Relaxed surfaces of PtAu8Mg9Sn5Ge4 (I-4m2)

Miller indices refer to the conventional cell with roughly a = 13.3 Å, c = 6.3 Å. A slab's termination, or an adsorbate's site, needn't be the most stable one. Unless it was free, the lattice is the bulk crystal's, which may come from another functional.

A (100) slab with H added as an adsorbate (16 Au, 8 Ge, 1 H, 18 Mg, 2 Pt and 10 Sn atoms), relaxed in RPBE with the first 36 atoms held:
55
Lattice="6.4592 0 0 0 13.7 0 0 0 25.9194" pbc="T T F"
Sn 1.796 2.216 5.624
Sn 1.796 11.484 5.624
Au 0.449 4.663 5.795
Au 0.449 9.037 5.795
Au 0.098 0 6.072
Ge 1.807 6.85 6.101
Mg 5.236 2.559 6.441
Mg 5.236 11.141 6.441
Mg 5.319 6.85 6.641
Sn 4.72 0 8.247
Au 3.1 2.377 8.175
Au 3.1 11.323 8.175
Mg 1.557 0 8.337
Mg 1.481 4.659 8.298
Pt 3.121 6.85 8.257
Mg 1.481 9.041 8.298
Ge 4.576 4.668 8.443
Ge 4.576 9.032 8.443
Sn 1.476 2.301 10.543
Au 6.291 4.628 10.514
Ge 1.552 6.85 10.459
Mg 4.641 6.85 10.533
Au 6.291 9.072 10.514
Sn 1.476 11.399 10.543
Au 6.238 0 10.625
Mg 4.667 2.301 10.575
Mg 4.667 11.399 10.575
Mg 1.438 4.549 12.844
Au 3.008 6.85 12.794
Mg 1.438 9.151 12.844
Mg 1.411 0 12.887
Au 3.062 2.222 12.905
Sn 4.706 4.549 12.877
Sn 4.706 9.151 12.877
Au 3.062 11.478 12.905
Ge 4.782 0 12.961
Pt 6.319 0 15.063
Ge 1.41 2.14 15.115
Mg 4.788 2.224 15.081
Mg 4.763 6.85 15.127
Mg 4.788 11.476 15.081
Ge 1.41 11.56 15.115
Au 6.334 4.496 15.206
Sn 1.508 6.85 15.189
Au 6.334 9.204 15.206
Ge 4.791 0 17.195
Mg 1.739 4.443 17.21
Mg 1.739 9.257 17.21
Mg 1.432 0 17.255
Au 3.236 2.146 17.296
Au 3.236 11.554 17.296
Au 3.324 6.85 17.429
Sn 4.847 4.478 17.693
Sn 4.847 9.222 17.693
H 5.942 0 18.398

A (100) slab with H added as an adsorbate (16 Au, 8 Ge, 1 H, 18 Mg, 2 Pt and 10 Sn atoms), relaxed in RPBE with the first 36 atoms held:
55
Lattice="6.4592 0 0 0 13.7 0 0 0 25.9194" pbc="T T F"
Sn 1.796 2.216 5.624
Sn 1.796 11.484 5.624
Au 0.449 4.663 5.795
Au 0.449 9.037 5.795
Au 0.098 0 6.072
Ge 1.807 6.85 6.101
Mg 5.236 2.559 6.441
Mg 5.236 11.141 6.441
Mg 5.319 6.85 6.641
Sn 4.72 0 8.247
Au 3.1 2.377 8.175
Au 3.1 11.323 8.175
Mg 1.557 0 8.337
Mg 1.481 4.659 8.298
Pt 3.121 6.85 8.257
Mg 1.481 9.041 8.298
Ge 4.576 4.668 8.443
Ge 4.576 9.032 8.443
Sn 1.476 2.301 10.543
Au 6.291 4.628 10.514
Ge 1.552 6.85 10.459
Mg 4.641 6.85 10.533
Au 6.291 9.072 10.514
Sn 1.476 11.399 10.543
Au 6.238 0 10.625
Mg 4.667 2.301 10.575
Mg 4.667 11.399 10.575
Mg 1.438 4.549 12.844
Au 3.008 6.85 12.794
Mg 1.438 9.151 12.844
Mg 1.411 0 12.887
Au 3.062 2.222 12.905
Sn 4.706 4.549 12.877
Sn 4.706 9.151 12.877
Au 3.062 11.478 12.905
Ge 4.782 0 12.961
Ge 1.301 11.495 14.919
Mg 4.835 2.199 15.031
Ge 1.42 2.178 15.132
Mg 4.775 6.883 15.12
Pt 6.296 13.645 15.147
Au 6.351 4.502 15.164
Sn 1.5 6.832 15.212
Au 6.337 9.216 15.246
Mg 4.656 11.469 15.167
Mg 1.898 13.467 16.896
Mg 1.999 9.456 17.026
Ge 4.869 0.125 17.245
Au 3.208 2.185 17.207
Mg 1.545 4.471 17.404
Au 3.276 6.899 17.41
Sn 4.763 4.512 17.535
Au 3.739 11.532 17.714
Sn 5.017 9.053 17.801
H 6.332 4.46 18.624

A (100) slab with S added as an adsorbate (16 Au, 8 Ge, 18 Mg, 2 Pt, 1 S and 10 Sn atoms), relaxed in RPBE with the first 36 atoms held:
55
Lattice="6.4592 0 0 0 13.7 0 0 0 25.9194" pbc="T T F"
Sn 1.796 2.216 5.624
Sn 1.796 11.484 5.624
Au 0.449 4.663 5.795
Au 0.449 9.037 5.795
Au 0.098 0 6.072
Ge 1.807 6.85 6.101
Mg 5.236 2.559 6.441
Mg 5.236 11.141 6.441
Mg 5.319 6.85 6.641
Sn 4.72 0 8.247
Au 3.1 2.377 8.175
Au 3.1 11.323 8.175
Mg 1.557 0 8.337
Mg 1.481 4.659 8.298
Pt 3.121 6.85 8.257
Mg 1.481 9.041 8.298
Ge 4.576 4.668 8.443
Ge 4.576 9.032 8.443
Sn 1.476 2.301 10.543
Au 6.291 4.628 10.514
Ge 1.552 6.85 10.459
Mg 4.641 6.85 10.533
Au 6.291 9.072 10.514
Sn 1.476 11.399 10.543
Au 6.238 0 10.625
Mg 4.667 2.301 10.575
Mg 4.667 11.399 10.575
Mg 1.438 4.549 12.844
Au 3.008 6.85 12.794
Mg 1.438 9.151 12.844
Mg 1.411 0 12.887
Au 3.062 2.222 12.905
Sn 4.706 4.549 12.877
Sn 4.706 9.151 12.877
Au 3.062 11.478 12.905
Ge 4.782 0 12.961
Mg 4.826 2.219 15.025
Mg 4.826 11.481 15.025
Pt 6.349 0 15.102
Ge 1.416 2.128 15.109
Mg 4.772 6.85 15.117
Ge 1.416 11.572 15.109
Au 6.342 4.498 15.215
Sn 1.514 6.85 15.178
Au 6.342 9.202 15.215
Ge 4.821 0 17.236
Au 3.232 2.188 17.197
Mg 1.722 4.476 17.23
Mg 1.722 9.224 17.23
Au 3.232 11.512 17.197
Mg 1.45 0 17.386
Au 3.338 6.85 17.414
Sn 4.851 4.481 17.707
Sn 4.851 9.219 17.707
S 6.146 0 19.039

A (100) slab with S added as an adsorbate (16 Au, 8 Ge, 18 Mg, 2 Pt, 1 S and 10 Sn atoms), relaxed in RPBE with the first 36 atoms held:
55
Lattice="6.4592 0 0 0 13.7 0 0 0 25.9194" pbc="T T F"
Sn 1.796 2.216 5.624
Sn 1.796 11.484 5.624
Au 0.449 4.663 5.795
Au 0.449 9.037 5.795
Au 0.098 0 6.072
Ge 1.807 6.85 6.101
Mg 5.236 2.559 6.441
Mg 5.236 11.141 6.441
Mg 5.319 6.85 6.641
Sn 4.72 0 8.247
Au 3.1 2.377 8.175
Au 3.1 11.323 8.175
Mg 1.557 0 8.337
Mg 1.481 4.659 8.298
Pt 3.121 6.85 8.257
Mg 1.481 9.041 8.298
Ge 4.576 4.668 8.443
Ge 4.576 9.032 8.443
Sn 1.476 2.301 10.543
Au 6.291 4.628 10.514
Ge 1.552 6.85 10.459
Mg 4.641 6.85 10.533
Au 6.291 9.072 10.514
Sn 1.476 11.399 10.543
Au 6.238 0 10.625
Mg 4.667 2.301 10.575
Mg 4.667 11.399 10.575
Mg 1.438 4.549 12.844
Au 3.008 6.85 12.794
Mg 1.438 9.151 12.844
Mg 1.411 0 12.887
Au 3.062 2.222 12.905
Sn 4.706 4.549 12.877
Sn 4.706 9.151 12.877
Au 3.062 11.478 12.905
Ge 4.782 0 12.961
Mg 4.882 2.226 14.944
Ge 1.277 11.492 14.868
Ge 1.419 2.141 15.069
Pt 6.301 13.648 15.122
Sn 1.509 6.831 15.222
Mg 4.746 6.889 15.156
Au 6.343 9.202 15.228
Mg 4.659 11.474 15.172
Au 6.334 4.537 15.282
Mg 2.102 9.574 16.881
Au 3.171 1.889 17
Mg 1.734 13.281 17.02
Ge 5.065 0.128 17.341
Mg 1.782 4.304 17.265
Au 3.27 7.126 17.467
Sn 5.095 9.164 17.808
Au 3.798 11.615 17.761
Sn 5.257 3.601 17.911
S 3.384 5.067 18.916

A (100) slab with S added as an adsorbate (16 Au, 8 Ge, 18 Mg, 2 Pt, 1 S and 10 Sn atoms), relaxed in RPBE with the first 36 atoms held:
55
Lattice="6.4592 0 0 0 13.7 0 0 0 25.9194" pbc="T T F"
Sn 1.796 2.216 5.624
Sn 1.796 11.484 5.624
Au 0.449 4.663 5.795
Au 0.449 9.037 5.795
Au 0.098 0 6.072
Ge 1.807 6.85 6.101
Mg 5.236 2.559 6.441
Mg 5.236 11.141 6.441
Mg 5.319 6.85 6.641
Sn 4.72 0 8.247
Au 3.1 2.377 8.175
Au 3.1 11.323 8.175
Mg 1.557 0 8.337
Mg 1.481 4.659 8.298
Pt 3.121 6.85 8.257
Mg 1.481 9.041 8.298
Ge 4.576 4.668 8.443
Ge 4.576 9.032 8.443
Sn 1.476 2.301 10.543
Au 6.291 4.628 10.514
Ge 1.552 6.85 10.459
Mg 4.641 6.85 10.533
Au 6.291 9.072 10.514
Sn 1.476 11.399 10.543
Au 6.238 0 10.625
Mg 4.667 2.301 10.575
Mg 4.667 11.399 10.575
Mg 1.438 4.549 12.844
Au 3.008 6.85 12.794
Mg 1.438 9.151 12.844
Mg 1.411 0 12.887
Au 3.062 2.222 12.905
Sn 4.706 4.549 12.877
Sn 4.706 9.151 12.877
Au 3.062 11.478 12.905
Ge 4.782 0 12.961
Ge 1.299 11.494 14.907
Mg 4.855 2.204 14.998
Ge 1.411 2.178 15.101
Mg 4.797 6.867 15.089
Pt 6.3 13.643 15.144
Au 6.383 4.489 15.214
Sn 1.494 6.829 15.188
Au 6.335 9.215 15.248
Mg 4.66 11.467 15.162
Mg 1.908 13.456 16.879
Mg 2.027 9.49 16.977
Au 3.212 2.174 17.133
Ge 4.88 0.13 17.238
Au 3.299 6.951 17.35
Mg 1.596 4.491 17.54
Sn 4.764 4.514 17.578
Au 3.753 11.545 17.711
Sn 5.038 9.074 17.811
S 6.454 4.45 19.32

A (100) slab (16 Au, 8 Ge, 18 Mg, 2 Pt and 10 Sn atoms), relaxed in RPBE with the first 36 atoms held:
54
Lattice="6.4592 0 0 0 13.7 0 0 0 25.9194" pbc="T T F"
Sn 1.796 2.216 5.624
Sn 1.796 11.484 5.624
Au 0.449 4.663 5.795
Au 0.449 9.037 5.795
Au 0.098 0 6.072
Ge 1.807 6.85 6.101
Mg 5.236 2.559 6.441
Mg 5.236 11.141 6.441
Mg 5.319 6.85 6.641
Sn 4.72 0 8.247
Au 3.1 2.377 8.175
Au 3.1 11.323 8.175
Mg 1.557 0 8.337
Mg 1.481 4.659 8.298
Pt 3.121 6.85 8.257
Mg 1.481 9.041 8.298
Ge 4.576 4.668 8.443
Ge 4.576 9.032 8.443
Sn 1.476 2.301 10.543
Au 6.291 4.628 10.514
Ge 1.552 6.85 10.459
Mg 4.641 6.85 10.533
Au 6.291 9.072 10.514
Sn 1.476 11.399 10.543
Au 6.238 0 10.625
Mg 4.667 2.301 10.575
Mg 4.667 11.399 10.575
Mg 1.438 4.549 12.844
Au 3.008 6.85 12.794
Mg 1.438 9.151 12.844
Mg 1.411 0 12.887
Au 3.062 2.222 12.905
Sn 4.706 4.549 12.877
Sn 4.706 9.151 12.877
Au 3.062 11.478 12.905
Ge 4.782 0 12.961
Ge 1.348 2.18 14.974
Ge 1.348 11.52 14.974
Pt 6.33 0 15.147
Mg 4.703 2.198 15.128
Mg 4.774 6.85 15.098
Mg 4.703 11.502 15.128
Au 6.324 4.475 15.237
Sn 1.492 6.85 15.17
Au 6.324 9.225 15.237
Mg 2.046 0 16.802
Mg 1.978 4.303 17.001
Mg 1.978 9.397 17.001
Ge 4.975 0 17.289
Au 3.316 6.85 17.37
Au 3.651 2.189 17.614
Au 3.651 11.511 17.614
Sn 4.983 4.63 17.777
Sn 4.983 9.07 17.777
